Relaxed surfaces of GaNb5O12 (Cmmm)

Miller indices refer to the conventional cell with roughly a = 6.8 Å, b = 6.8 Å, c = 9.1 Å. A slab's termination, or an adsorbate's site, needn't be the most stable one. Unless it was free, the lattice is the bulk crystal's, which may come from another functional.

A (100) slab (6 Ga, 30 Nb and 72 O atoms), relaxed in r2SCAN with the first 40 atoms held:
108
Lattice="6.7288 0 0 0 18.1461 0 0 0 24.5554" pbc="T T F"
O 0 0 10.375
O 0 9.073 10.375
O 3.364 0 10.785
O 3.364 9.073 10.785
O 3.364 3.074 10.906
O 3.364 5.999 10.906
O 3.364 12.147 10.906
O 3.364 15.072 10.906
Ga 0 0 12.278
Nb 3.364 1.344 12.278
O 1.36 1.519 12.278
O 5.369 1.519 12.278
Nb 0 3.024 12.278
O 1.379 4.537 12.278
Nb 3.364 4.537 12.278
O 5.35 4.537 12.278
Nb 0 6.05 12.278
O 1.36 7.554 12.278
O 5.369 7.554 12.278
Nb 3.364 7.729 12.278
Ga 0 9.073 12.278
Nb 3.364 10.417 12.278
O 1.36 10.592 12.278
O 5.369 10.592 12.278
Nb 0 12.097 12.278
O 1.379 13.61 12.278
Nb 3.364 13.61 12.278
O 5.35 13.61 12.278
Nb 0 15.123 12.278
O 1.36 16.627 12.278
O 5.369 16.627 12.278
Nb 3.364 16.802 12.278
O 3.364 3.074 13.65
O 3.364 5.999 13.65
O 3.364 12.147 13.65
O 3.364 15.072 13.65
O 3.364 0 13.77
O 3.364 9.073 13.77
O 0 0 14.181
O 0 9.073 14.181
O 0 2.952 7.626
O 0 6.122 7.626
O 0 12.025 7.626
O 0 15.195 7.626
O 0 0 7.724
O 0 9.073 7.724
O 2.023 4.537 8.513
O 4.705 4.537 8.513
O 2.023 13.61 8.513
O 4.705 13.61 8.513
Nb 0 4.537 8.658
Nb 0 13.61 8.658
O 2.085 1.515 8.756
O 4.644 1.515 8.756
O 2.085 7.558 8.756
O 4.644 7.558 8.756
O 2.085 10.588 8.756
O 4.644 10.588 8.756
O 2.085 16.631 8.756
O 4.644 16.631 8.756
Ga 3.364 0 8.938
Nb 0 1.504 8.872
Nb 0 7.569 8.872
Ga 3.364 9.073 8.938
Nb 0 10.577 8.872
Nb 0 16.642 8.872
Nb 3.364 3.087 9.037
Nb 3.364 5.986 9.037
Nb 3.364 12.16 9.037
Nb 3.364 15.059 9.037
O 0 3.08 10.216
O 0 5.993 10.216
O 0 12.153 10.216
O 0 15.066 10.216
O 0 3.08 14.339
O 0 5.993 14.339
O 0 12.153 14.339
O 0 15.066 14.339
Nb 3.364 3.087 15.519
Nb 3.364 5.986 15.519
Nb 3.364 12.16 15.519
Nb 3.364 15.059 15.519
Ga 3.364 0 15.617
Ga 3.364 9.073 15.617
Nb 0 1.504 15.684
Nb 0 7.569 15.684
Nb 0 10.577 15.684
Nb 0 16.642 15.684
O 2.085 1.515 15.799
O 4.644 1.515 15.799
O 2.085 7.558 15.799
O 4.644 7.558 15.799
O 2.085 10.588 15.799
O 4.644 10.588 15.799
O 2.085 16.631 15.799
O 4.644 16.631 15.799
Nb 0 4.537 15.898
Nb 0 13.61 15.898
O 2.023 4.537 16.042
O 4.705 4.537 16.042
O 2.023 13.61 16.042
O 4.705 13.61 16.042
O 0 0 16.831
O 0 9.073 16.831
O 0 2.952 16.929
O 0 6.122 16.929
O 0 12.025 16.929
O 0 15.195 16.929

A (100) slab with CO added as an adsorbate (1 C, 6 Ga, 30 Nb and 73 O atoms, net moment 0.8 μB), relaxed in r2SCAN with the first 70 atoms held:
110
Lattice="6.7288 0 0 0 18.1461 0 0 0 24.5554" pbc="T T F"
O 0 2.952 6.376
O 0 6.122 6.376
O 0 12.025 6.376
O 0 15.195 6.376
O 0 0 6.474
O 0 9.073 6.474
O 2.023 4.537 7.263
O 4.705 4.537 7.263
O 2.023 13.61 7.263
O 4.705 13.61 7.263
Nb 0 4.537 7.408
Nb 0 13.61 7.408
O 2.085 1.515 7.506
O 4.644 1.515 7.506
O 2.085 7.558 7.506
O 4.644 7.558 7.506
O 2.085 10.588 7.506
O 4.644 10.588 7.506
O 2.085 16.631 7.506
O 4.644 16.631 7.506
Nb 0 1.504 7.622
Nb 0 7.569 7.622
Nb 0 10.577 7.622
Nb 0 16.642 7.622
Ga 3.364 0 7.688
Ga 3.364 9.073 7.688
Nb 3.364 3.087 7.787
Nb 3.364 5.986 7.787
Nb 3.364 12.16 7.787
Nb 3.364 15.059 7.787
O 0 3.08 8.966
O 0 5.993 8.966
O 0 12.153 8.966
O 0 15.066 8.966
O 0 0 9.125
O 0 9.073 9.125
O 3.364 0 9.535
O 3.364 9.073 9.535
O 3.364 3.074 9.656
O 3.364 5.999 9.656
O 3.364 12.147 9.656
O 3.364 15.072 9.656
Ga 0 0 11.028
Nb 3.364 1.344 11.028
O 1.36 1.519 11.028
O 5.369 1.519 11.028
Nb 0 3.024 11.028
O 1.379 4.537 11.028
Nb 3.364 4.537 11.028
O 5.35 4.537 11.028
Nb 0 6.05 11.028
O 1.36 7.554 11.028
O 5.369 7.554 11.028
Nb 3.364 7.729 11.028
Ga 0 9.073 11.028
Nb 3.364 10.417 11.028
O 1.36 10.592 11.028
O 5.369 10.592 11.028
Nb 0 12.097 11.028
O 1.379 13.61 11.028
Nb 3.364 13.61 11.028
O 5.35 13.61 11.028
Nb 0 15.123 11.028
O 1.36 16.627 11.028
O 5.369 16.627 11.028
Nb 3.364 16.802 11.028
O 3.364 3.074 12.4
O 3.364 5.999 12.4
O 3.364 12.147 12.4
O 3.364 15.072 12.4
O 3.365 9.074 12.517
O 3.365 18.142 12.518
O 0.001 6.149 13.038
O 0.001 2.901 13.065
O 0 9.106 13.069
O 0 12.144 13.097
O 0 15.053 13.104
O 0 18.095 13.076
O 1.865 4.591 14.129
O 4.863 4.591 14.126
Nb 3.365 12.136 14.268
Nb 3.364 15.037 14.268
Nb 3.364 5.922 14.373
Ga 3.365 9.024 14.37
Ga 3.366 18.142 14.371
Nb 0.001 1.387 14.488
Nb 3.364 3.085 14.457
Nb -0.001 4.398 14.519
Nb 0 7.464 14.507
Nb 0 10.461 14.515
Nb 0 16.554 14.54
O 2.055 1.448 14.614
O 4.673 1.449 14.615
O 2.059 7.571 14.583
O 4.672 7.571 14.581
O 2.078 10.579 14.565
O 4.651 10.579 14.565
Nb 0 13.511 14.61
O 2.085 16.597 14.567
O 4.644 16.597 14.567
O 2.021 13.593 14.808
O 4.708 13.593 14.809
O 6.727 5.971 15.647
O 6.728 2.937 15.673
O 6.728 9.042 15.684
O 0 12.003 15.708
O 0 15.101 15.715
O 0 18.055 15.684
C 3.364 4.286 16.128
O 3.362 5.413 16.581

A (100) slab with CO added as an adsorbate (1 C, 6 Ga, 30 Nb and 73 O atoms, net moment 1.3 μB), relaxed in r2SCAN with the first 70 atoms held:
110
Lattice="6.7288 0 0 0 18.1461 0 0 0 24.5554" pbc="T T F"
O 0 2.952 6.376
O 0 6.122 6.376
O 0 12.025 6.376
O 0 15.195 6.376
O 0 0 6.474
O 0 9.073 6.474
O 2.023 4.537 7.263
O 4.705 4.537 7.263
O 2.023 13.61 7.263
O 4.705 13.61 7.263
Nb 0 4.537 7.408
Nb 0 13.61 7.408
O 2.085 1.515 7.506
O 4.644 1.515 7.506
O 2.085 7.558 7.506
O 4.644 7.558 7.506
O 2.085 10.588 7.506
O 4.644 10.588 7.506
O 2.085 16.631 7.506
O 4.644 16.631 7.506
Nb 0 1.504 7.622
Nb 0 7.569 7.622
Nb 0 10.577 7.622
Nb 0 16.642 7.622
Ga 3.364 0 7.688
Ga 3.364 9.073 7.688
Nb 3.364 3.087 7.787
Nb 3.364 5.986 7.787
Nb 3.364 12.16 7.787
Nb 3.364 15.059 7.787
O 0 3.08 8.966
O 0 5.993 8.966
O 0 12.153 8.966
O 0 15.066 8.966
O 0 0 9.125
O 0 9.073 9.125
O 3.364 0 9.535
O 3.364 9.073 9.535
O 3.364 3.074 9.656
O 3.364 5.999 9.656
O 3.364 12.147 9.656
O 3.364 15.072 9.656
Ga 0 0 11.028
Nb 3.364 1.344 11.028
O 1.36 1.519 11.028
O 5.369 1.519 11.028
Nb 0 3.024 11.028
O 1.379 4.537 11.028
Nb 3.364 4.537 11.028
O 5.35 4.537 11.028
Nb 0 6.05 11.028
O 1.36 7.554 11.028
O 5.369 7.554 11.028
Nb 3.364 7.729 11.028
Ga 0 9.073 11.028
Nb 3.364 10.417 11.028
O 1.36 10.592 11.028
O 5.369 10.592 11.028
Nb 0 12.097 11.028
O 1.379 13.61 11.028
Nb 3.364 13.61 11.028
O 5.35 13.61 11.028
Nb 0 15.123 11.028
O 1.36 16.627 11.028
O 5.369 16.627 11.028
Nb 3.364 16.802 11.028
O 3.364 3.074 12.4
O 3.364 5.999 12.4
O 3.364 12.147 12.4
O 3.364 15.072 12.4
O 3.364 9.085 12.523
O 3.364 18.135 12.507
O 0 3.023 13.088
O 0 6.089 13.081
O 0 9.103 13.082
O 0 12.153 13.106
O 0 15.06 13.107
O 0 18.096 13.061
Nb 3.364 6.071 14.271
Nb 3.364 12.178 14.268
Nb 3.364 15.044 14.267
Ga 3.364 9.12 14.374
Ga 3.364 18.118 14.351
Nb 0 1.412 14.455
O 2.039 1.412 14.538
O 4.69 1.412 14.538
Nb 3.364 3.023 14.54
O 1.978 4.65 14.52
O 4.751 4.65 14.52
Nb 0 7.514 14.516
Nb 0 10.505 14.515
Nb 0 16.582 14.532
Nb 0 4.452 14.589
O 2.088 7.63 14.601
O 4.641 7.63 14.601
O 2.078 10.619 14.574
O 4.651 10.619 14.574
Nb 0 13.544 14.621
O 2.084 16.601 14.569
O 4.645 16.601 14.569
O 2.017 13.618 14.817
O 4.712 13.618 14.818
O 0 2.946 15.681
O 0 6.053 15.686
O 0 9.069 15.688
O 0 12.026 15.716
O 0 15.13 15.719
O 0 18.093 15.666
C 3.364 3.119 16.666
O 3.363 3.196 17.81

A (100) slab with H2O added as an adsorbate (6 Ga, 2 H, 30 Nb and 73 O atoms, net moment 0.8 μB), relaxed in r2SCAN with the first 70 atoms held:
111
Lattice="6.7288 0 0 0 18.1461 0 0 0 24.5554" pbc="T T F"
O 0 2.952 6.376
O 0 6.122 6.376
O 0 12.025 6.376
O 0 15.195 6.376
O 0 0 6.474
O 0 9.073 6.474
O 2.023 4.537 7.263
O 4.705 4.537 7.263
O 2.023 13.61 7.263
O 4.705 13.61 7.263
Nb 0 4.537 7.408
Nb 0 13.61 7.408
O 2.085 1.515 7.506
O 4.644 1.515 7.506
O 2.085 7.558 7.506
O 4.644 7.558 7.506
O 2.085 10.588 7.506
O 4.644 10.588 7.506
O 2.085 16.631 7.506
O 4.644 16.631 7.506
Nb 0 1.504 7.622
Nb 0 7.569 7.622
Nb 0 10.577 7.622
Nb 0 16.642 7.622
Ga 3.364 0 7.688
Ga 3.364 9.073 7.688
Nb 3.364 3.087 7.787
Nb 3.364 5.986 7.787
Nb 3.364 12.16 7.787
Nb 3.364 15.059 7.787
O 0 3.08 8.966
O 0 5.993 8.966
O 0 12.153 8.966
O 0 15.066 8.966
O 0 0 9.125
O 0 9.073 9.125
O 3.364 0 9.535
O 3.364 9.073 9.535
O 3.364 3.074 9.656
O 3.364 5.999 9.656
O 3.364 12.147 9.656
O 3.364 15.072 9.656
Ga 0 0 11.028
Nb 3.364 1.344 11.028
O 1.36 1.519 11.028
O 5.369 1.519 11.028
Nb 0 3.024 11.028
O 1.379 4.537 11.028
Nb 3.364 4.537 11.028
O 5.35 4.537 11.028
Nb 0 6.05 11.028
O 1.36 7.554 11.028
O 5.369 7.554 11.028
Nb 3.364 7.729 11.028
Ga 0 9.073 11.028
Nb 3.364 10.417 11.028
O 1.36 10.592 11.028
O 5.369 10.592 11.028
Nb 0 12.097 11.028
O 1.379 13.61 11.028
Nb 3.364 13.61 11.028
O 5.35 13.61 11.028
Nb 0 15.123 11.028
O 1.36 16.627 11.028
O 5.369 16.627 11.028
Nb 3.364 16.802 11.028
O 3.364 3.074 12.4
O 3.364 5.999 12.4
O 3.364 12.147 12.4
O 3.364 15.072 12.4
O 3.375 9.083 12.515
O 3.362 18.14 12.523
O 6.692 3.035 13.103
O 6.685 6.027 13.116
O 6.714 9.119 13.067
O 6.728 12.15 13.113
O 0 15.068 13.104
O 0.001 18.137 13.085
Nb 3.369 3.067 14.264
Nb 3.347 5.999 14.333
Nb 3.361 12.168 14.268
Nb 3.362 15.057 14.267
Nb 6.717 7.664 14.439
Ga 3.363 9.08 14.361
Ga 3.358 18.138 14.375
Nb 6.72 1.59 14.516
O 2.055 7.595 14.485
Nb 6.725 10.646 14.543
Nb 6.725 16.738 14.518
O 2.085 1.497 14.592
O 4.638 1.476 14.589
O 1.957 4.434 14.6
Nb 6.708 4.642 14.646
O 4.644 7.577 14.552
O 2.08 10.605 14.575
O 4.641 10.607 14.581
Nb 6.727 13.691 14.615
O 2.077 16.618 14.577
O 4.648 16.615 14.574
O 4.702 4.476 14.798
O 2.018 13.604 14.817
O 4.707 13.604 14.813
O 6.726 0.023 15.691
O 0.001 3.023 15.724
O 0.076 6.154 15.745
O 6.725 9.109 15.669
O 6.726 12.095 15.723
O 6.727 15.202 15.715
H 1.921 6.246 16.647
O 2.891 6.152 16.62
H 3.122 5.447 17.232

A (100) slab (6 Ga, 30 Nb and 72 O atoms, net moment 1.5 μB), relaxed in r2SCAN with the first 70 atoms held:
108
Lattice="6.7288 0 0 0 18.1461 0 0 0 24.5554" pbc="T T F"
O 0 2.952 6.376
O 0 6.122 6.376
O 0 12.025 6.376
O 0 15.195 6.376
O 0 0 6.474
O 0 9.073 6.474
O 2.023 4.537 7.263
O 4.705 4.537 7.263
O 2.023 13.61 7.263
O 4.705 13.61 7.263
Nb 0 4.537 7.408
Nb 0 13.61 7.408
O 2.085 1.515 7.506
O 4.644 1.515 7.506
O 2.085 7.558 7.506
O 4.644 7.558 7.506
O 2.085 10.588 7.506
O 4.644 10.588 7.506
O 2.085 16.631 7.506
O 4.644 16.631 7.506
Nb 0 1.504 7.622
Nb 0 7.569 7.622
Nb 0 10.577 7.622
Nb 0 16.642 7.622
Ga 3.364 0 7.688
Ga 3.364 9.073 7.688
Nb 3.364 3.087 7.787
Nb 3.364 5.986 7.787
Nb 3.364 12.16 7.787
Nb 3.364 15.059 7.787
O 0 3.08 8.966
O 0 5.993 8.966
O 0 12.153 8.966
O 0 15.066 8.966
O 0 0 9.125
O 0 9.073 9.125
O 3.364 0 9.535
O 3.364 9.073 9.535
O 3.364 3.074 9.656
O 3.364 5.999 9.656
O 3.364 12.147 9.656
O 3.364 15.072 9.656
Ga 0 0 11.028
Nb 3.364 1.344 11.028
O 1.36 1.519 11.028
O 5.369 1.519 11.028
Nb 0 3.024 11.028
O 1.379 4.537 11.028
Nb 3.364 4.537 11.028
O 5.35 4.537 11.028
Nb 0 6.05 11.028
O 1.36 7.554 11.028
O 5.369 7.554 11.028
Nb 3.364 7.729 11.028
Ga 0 9.073 11.028
Nb 3.364 10.417 11.028
O 1.36 10.592 11.028
O 5.369 10.592 11.028
Nb 0 12.097 11.028
O 1.379 13.61 11.028
Nb 3.364 13.61 11.028
O 5.35 13.61 11.028
Nb 0 15.123 11.028
O 1.36 16.627 11.028
O 5.369 16.627 11.028
Nb 3.364 16.802 11.028
O 3.364 3.074 12.4
O 3.364 5.999 12.4
O 3.364 12.147 12.4
O 3.364 15.072 12.4
O 3.364 9.074 12.524
O 3.365 18.144 12.523
O 0 3.067 13.098
O 0 6.002 13.1
O 0 9.086 13.084
O 0 12.152 13.102
O 0 15.062 13.101
O 0 18.134 13.083
Nb 3.365 3.08 14.271
Nb 3.364 5.991 14.273
Nb 3.365 12.16 14.269
Nb 3.364 15.058 14.269
Ga 3.365 -0.002 14.375
Ga 3.365 9.071 14.375
Nb 0 1.496 14.498
Nb 0 7.568 14.501
Nb 0 10.557 14.523
Nb 0 16.653 14.525
O 2.092 1.513 14.576
O 4.636 1.513 14.577
Nb 0 4.533 14.628
O 2.092 7.559 14.58
O 4.635 7.558 14.579
O 2.086 10.597 14.576
O 4.642 10.597 14.576
Nb 0 13.605 14.604
O 2.088 16.621 14.577
O 4.641 16.62 14.577
O 2.023 4.533 14.798
O 4.706 4.535 14.798
O 2.021 13.608 14.813
O 4.707 13.609 14.814
O 0 2.977 15.705
O 0 6.089 15.706
O 0 9.078 15.677
O 0 12.053 15.703
O 0.001 15.16 15.704
O 0 18.138 15.677
